Relaxed structures from a DFT study of the aqueous cleavage of the Si-N bond of Si(OH)3-NHSiH3 (a cluster model of silicon nitride) by F⁻ with NH4⁺; 3 further explicit waters, its parts already together

They can include metastable forms and fragments. Learned potentials proposed many of the starting structures.

The reactants' complex (1 F, 17 H, 2 N, 6 O and 2 Si atoms, singlet), relaxed in B3LYP-D4 in a continuum of water:
28
pbc="F F F"
O -0.926 0.328 0.059
Si -0.882 -1.1 -0.773
O 0.612 -1.764 -0.628
O -1.309 -0.808 -2.33
N -1.958 -2.236 -0.101
Si -1.63 -3.531 1.003
F 0.767 2.102 -0.838
N 1.341 2.672 1.711
O -0.305 1.578 -3.192
O -0.174 0.486 2.691
O 2.543 0.144 -0.769
H -0.333 1.057 -0.275
H 1.38 -1.138 -0.676
H -0.98 0.042 -2.724
H -2.934 -2.148 -0.386
H -2.926 -3.994 1.557
H -0.958 -4.689 0.355
H -0.753 -3.073 2.109
H 1.032 3.599 2.022
H 0.81 1.929 2.223
H 1.157 2.551 0.68
H 2.344 2.574 1.901
H 0.16 1.863 -2.363
H 0.395 1.469 -3.853
H -0.546 0.351 1.786
H -0.939 0.683 3.254
H 1.957 0.939 -0.855
H 3.055 0.113 -1.591

The products' complex (1 F, 17 H, 2 N, 6 O and 2 Si atoms, singlet), relaxed in B3LYP-D4 in a continuum of water:
28
pbc="F F F"
O 1.919 1.682 1.232
Si 2.387 0.732 -0.023
O 1.807 -0.738 -0.003
O 2.189 1.525 -1.454
N -0.545 1.013 2.295
Si -1.769 1.357 1.104
F 4.014 0.753 0.111
N -0.05 -1.442 -1.784
O -0.23 1.287 -2.8
O 0.315 -1.847 1.83
O -1.811 -2.499 0.242
H 1.032 1.476 1.649
H -0.68 1.455 3.207
H 1.321 1.457 -1.912
H -0.338 0.018 2.438
H -3.073 0.68 1.345
H -1.991 2.823 1.098
H -1.262 0.918 -0.216
H 0.751 -1.196 -1.112
H 0.244 -2.157 -2.455
H -0.843 -1.798 -1.216
H -0.315 -0.58 -2.287
H -0.938 1.817 -2.398
H -0.195 1.573 -3.727
H 0.946 -1.424 1.161
H 0.802 -2.582 2.229
H -1.097 -2.29 0.898
H -2.59 -2.011 0.547

An intermediate (1 F, 17 H, 2 N, 6 O and 2 Si atoms, singlet), relaxed in B3LYP-D4 in a continuum of water:
28
pbc="F F F"
O -1.205 -0.762 -0.702
Si -0.467 0.812 -0.923
O -0.931 1.217 0.655
O 1.07 0.111 -1.136
N -1.429 1.233 -2.308
Si -1.339 2.676 -3.245
F 0.301 2.41 -1.06
N 1.91 -1.833 0.679
O -0.519 -0.298 2.907
O 2.202 -0.256 3.036
O -0.806 -2.531 1.256
H -1.141 -1.316 -1.493
H -0.674 2.121 0.886
H 1.761 0.769 -1.304
H -2.139 0.561 -2.593
H -1.685 3.914 -2.498
H -0.013 2.899 -3.879
H -2.335 2.54 -4.346
H 2.188 -1.325 1.546
H 2.669 -2.442 0.36
H 1.061 -2.389 0.887
H 1.663 -1.13 -0.06
H -0.683 0.282 2.124
H -0.682 -1.194 2.542
H 1.209 -0.243 3.094
H 2.5 -0.683 3.853
H -1.452 -3.25 1.202
H -1.032 -1.893 0.52

An intermediate (1 F, 17 H, 2 N, 6 O and 2 Si atoms, singlet), relaxed in B3LYP-D4 in a continuum of water:
28
pbc="F F F"
O -0.463 -0.57 -0.799
Si 0.304 0.824 -1.239
O -0.58 2.195 -1.607
O 1.965 0.952 -1.025
N 0.155 1.435 0.647
Si -1.472 1.946 1.231
F 0.47 0.379 -2.879
N -0.949 -2.535 -2.555
O -1.002 -1.83 1.514
O 1.044 -0.678 2.877
O 3.256 -0.221 1.204
H -1.906 -1.603 1.778
H -0.773 2.305 -2.55
H 2.478 0.725 -1.815
H 0.808 2.221 0.756
H -2.506 1.142 0.555
H -1.619 3.386 0.95
H -1.511 1.702 2.691
H -1.418 -3.327 -2.107
H -0.09 -2.902 -2.973
H 0.535 0.702 1.264
H -1.547 -2.24 -3.331
H -0.85 -1.355 0.655
H -0.627 -1.283 -1.513
H 0.706 -0.074 3.555
H 0.245 -1.115 2.485
H 2.842 0.193 0.418
H 2.505 -0.375 1.815
